Relaxed point defects in Ti4NC3 (C2/m)

Each is one defect in a periodic cell, named by the atoms that it adds and removes. Nearby atoms may have rearranged, and its site needn't be the most stable one. Unless it was free, the lattice is the bulk crystal's, which may come from another functional.

Cu in place of one Ti atom (C30CuN10Ti39), relaxed in r2SCAN:
80
Lattice="-4.1282 7.6048 -5.1872 -4.1282 -7.6048 -5.1872 -10.0947 0 0.0018" pbc="T T T"
N -18.34 0 -10.371
Cu -14.991 0 -9.574
C -16.099 -1.588 -9.063
C -11.008 0 -9.089
C -16.099 1.588 -9.063
Ti -12.408 -1.51 -8.459
Ti -12.408 1.51 -8.459
Ti -7.356 0 -8.434
C -13.761 -3.034 -7.789
C -8.725 -1.521 -7.778
C -13.744 0 -7.77
C -8.725 1.521 -7.778
C -13.761 3.034 -7.789
Ti -15.134 -1.511 -7.158
Ti -15.134 1.511 -7.158
Ti -15.13 -4.56 -7.127
Ti -10.09 -3.041 -7.127
Ti -10.101 0 -7.137
Ti -10.09 3.041 -7.127
Ti -15.13 4.56 -7.127
C -11.47 -4.57 -6.471
C -6.419 -3.032 -6.477
C -11.477 -1.523 -6.476
C -6.426 0 -6.488
C -11.477 1.523 -6.476
C -6.419 3.032 -6.477
C -11.47 4.57 -6.471
Ti -12.813 -6.094 -5.823
Ti -7.78 -4.554 -5.839
Ti -12.837 -3.038 -5.839
Ti -7.789 -1.517 -5.84
Ti -12.845 0 -5.839
Ti -7.789 1.517 -5.84
Ti -12.837 3.038 -5.839
Ti -7.78 4.554 -5.839
Ti -12.813 6.094 -5.823
N -9.087 -6.003 -5.227
N -14.225 -4.552 -5.191
N -9.169 -3.032 -5.19
N -14.219 -1.518 -5.183
N -9.17 0 -5.184
N -14.219 1.518 -5.183
N -9.169 3.032 -5.19
N -14.225 4.552 -5.191
N -9.087 6.003 -5.227
Ti -5.515 -6.077 -4.54
Ti -10.553 -4.582 -4.54
Ti -5.511 -3.029 -4.539
Ti -10.561 -1.524 -4.535
Ti -5.51 0 -4.533
Ti -10.561 1.524 -4.535
Ti -5.511 3.029 -4.539
Ti -10.553 4.582 -4.54
Ti -5.515 6.077 -4.54
C -6.865 -4.555 -3.898
C -11.915 -3.036 -3.901
C -6.868 -1.519 -3.899
C -11.919 0 -3.9
C -6.868 1.519 -3.899
C -11.915 3.036 -3.901
C -6.865 4.555 -3.898
Ti -3.218 -4.559 -3.248
Ti -8.255 -3.038 -3.246
Ti -3.208 -1.52 -3.24
Ti -8.263 0 -3.243
Ti -3.208 1.52 -3.24
Ti -8.255 3.038 -3.246
Ti -3.218 4.559 -3.248
C -4.582 -3.043 -2.598
C -9.632 -1.523 -2.594
C -4.587 0 -2.583
C -9.632 1.523 -2.594
C -4.582 3.043 -2.598
Ti -5.955 -1.505 -1.907
Ti -11.001 0 -1.932
Ti -5.955 1.505 -1.907
C -2.29 -1.522 -1.291
C -7.345 0 -1.308
C -2.29 1.522 -1.291
Ti -3.685 0 -0.639

Cu in place of one C atom (C29CuN10Ti40), relaxed in r2SCAN:
80
Lattice="-4.1282 7.6048 -5.1872 -4.1282 -7.6048 -5.1872 -10.0947 0 0.0018" pbc="T T T"
Ti -14.682 0 -9.715
C -16.051 -1.519 -9.086
C -16.051 1.519 -9.086
Cu -10.97 0 -9.042
Ti -12.512 -1.656 -8.386
Ti -7.349 0 -8.432
Ti -12.512 1.656 -8.386
C -13.779 -3.055 -7.777
C -8.718 -1.521 -7.78
C -13.765 0 -7.783
C -8.718 1.521 -7.78
C -13.779 3.055 -7.777
Ti -15.148 -4.56 -7.152
Ti -15.148 4.56 -7.152
Ti -10.09 -3.03 -7.136
Ti -15.161 -1.514 -7.116
Ti -15.161 1.514 -7.116
Ti -10.09 3.03 -7.136
Ti -9.993 0 -6.923
C -11.474 -4.566 -6.476
C -6.431 -3.04 -6.477
C -11.476 -1.517 -6.478
C -6.426 0 -6.481
C -11.476 1.517 -6.478
C -6.431 3.04 -6.477
C -11.474 4.566 -6.476
Ti -12.816 -6.098 -5.851
Ti -12.829 0 -5.85
Ti -12.816 6.098 -5.851
Ti -7.788 -4.574 -5.833
Ti -12.841 -3.051 -5.816
Ti -7.769 -1.542 -5.833
Ti -7.769 1.542 -5.833
Ti -12.841 3.051 -5.816
Ti -7.788 4.574 -5.833
N -9.178 -6.078 -5.187
N -14.211 -4.547 -5.191
N -9.178 -3.041 -5.188
N -4.134 -1.519 -5.184
N -9.165 0 -5.159
N -4.134 1.519 -5.184
N -9.178 3.041 -5.188
N -14.211 4.547 -5.191
N -9.178 6.078 -5.187
Ti -5.366 -5.934 -4.609
Ti -5.366 5.934 -4.609
Ti -10.579 -4.556 -4.549
Ti -5.518 -3.011 -4.535
Ti -10.576 -1.54 -4.512
Ti -5.51 0 -4.544
Ti -10.576 1.54 -4.512
Ti -5.518 3.011 -4.535
Ti -10.579 4.556 -4.549
C -6.874 -4.565 -3.9
C -11.926 -3.039 -3.898
C -6.877 -1.521 -3.897
C -11.922 0 -3.898
C -6.877 1.521 -3.897
C -11.926 3.039 -3.898
C -6.874 4.565 -3.9
Ti -8.258 -3.014 -3.25
Ti -3.215 -1.533 -3.262
Ti -3.215 1.533 -3.262
Ti -8.258 3.014 -3.25
Ti -3.199 -4.556 -3.225
Ti -8.263 0 -3.248
Ti -3.199 4.556 -3.225
C -4.588 -3.042 -2.591
C -9.635 -1.519 -2.595
C -4.595 0 -2.608
C -9.635 1.519 -2.595
C -4.588 3.042 -2.591
Ti -5.982 -1.536 -1.948
Ti -11.019 0 -1.938
Ti -5.982 1.536 -1.948
C -2.306 -1.515 -1.283
C -7.344 0 -1.286
C -2.306 1.515 -1.283
Ti -3.746 0 -0.806
N -10.082 0 -0.005

Cu in place of one N atom (C30CuN9Ti40), relaxed in r2SCAN:
80
Lattice="-4.1282 7.6048 -5.1872 -4.1282 -7.6048 -5.1872 -10.0947 0 0.0018" pbc="T T T"
Ti -14.704 0.002 -9.725
C -16.042 -1.525 -9.081
C -11.004 0.002 -9.084
C -16.042 1.528 -9.081
Ti -12.406 -1.513 -8.424
Ti -12.406 1.517 -8.424
Ti -7.252 0.002 -8.252
C -13.764 -3.035 -7.781
C -8.707 -1.518 -7.776
C -13.759 0.002 -7.784
C -8.707 1.522 -7.776
C -13.764 3.038 -7.781
Ti -15.138 -4.574 -7.125
Ti -10.077 -3.039 -7.104
Ti -15.114 -1.535 -7.115
Ti -10.077 0.002 -7.14
Ti -15.114 1.539 -7.115
Ti -10.077 3.042 -7.104
Ti -15.138 4.578 -7.125
C -11.453 -4.541 -6.481
C -6.427 -3.039 -6.474
C -11.475 -1.517 -6.476
C -11.475 1.52 -6.476
C -6.427 3.042 -6.474
C -11.453 4.544 -6.481
C -6.414 0.002 -6.445
Ti -12.728 -5.934 -5.89
Ti -7.801 -4.55 -5.852
Ti -7.801 4.553 -5.852
Ti -12.728 5.938 -5.89
Ti -12.84 -3.012 -5.834
Ti -7.792 -1.531 -5.816
Ti -12.834 0.002 -5.845
Ti -7.792 1.535 -5.816
Ti -12.84 3.015 -5.834
Cu -14.22 -7.603 -5.185
N -9.172 -6.081 -5.185
N -14.22 -4.543 -5.184
N -9.172 -3.032 -5.185
N -14.22 -1.521 -5.184
N -9.173 0.002 -5.185
N -14.22 1.524 -5.184
N -9.172 3.035 -5.185
N -14.22 4.547 -5.184
N -9.172 6.084 -5.185
Ti -10.553 -1.531 -4.554
Ti -10.553 1.535 -4.554
Ti -5.617 -5.934 -4.48
Ti -10.544 -4.55 -4.518
Ti -5.505 -3.012 -4.536
Ti -5.511 0.002 -4.525
Ti -5.505 3.015 -4.536
Ti -10.544 4.553 -4.518
Ti -5.617 5.938 -4.48
C -6.892 -4.541 -3.89
C -11.918 -3.039 -3.896
C -6.87 -1.517 -3.895
C -11.931 0.002 -3.925
C -6.87 1.52 -3.895
C -11.918 3.042 -3.896
C -6.892 4.544 -3.89
Ti -8.267 -3.039 -3.267
Ti -3.231 -1.535 -3.255
Ti -3.231 1.539 -3.255
Ti -8.268 3.042 -3.267
Ti -3.207 -4.574 -3.245
Ti -8.268 0.002 -3.23
Ti -3.207 4.578 -3.246
C -4.581 -3.035 -2.589
C -9.638 -1.518 -2.594
C -4.586 0.002 -2.586
C -9.638 1.521 -2.594
C -4.581 3.039 -2.589
Ti -11.093 0.002 -2.118
Ti -5.939 -1.513 -1.947
Ti -5.939 1.517 -1.947
C -2.302 -1.525 -1.289
C -7.341 0.002 -1.286
C -2.302 1.528 -1.289
Ti -3.641 0.002 -0.645
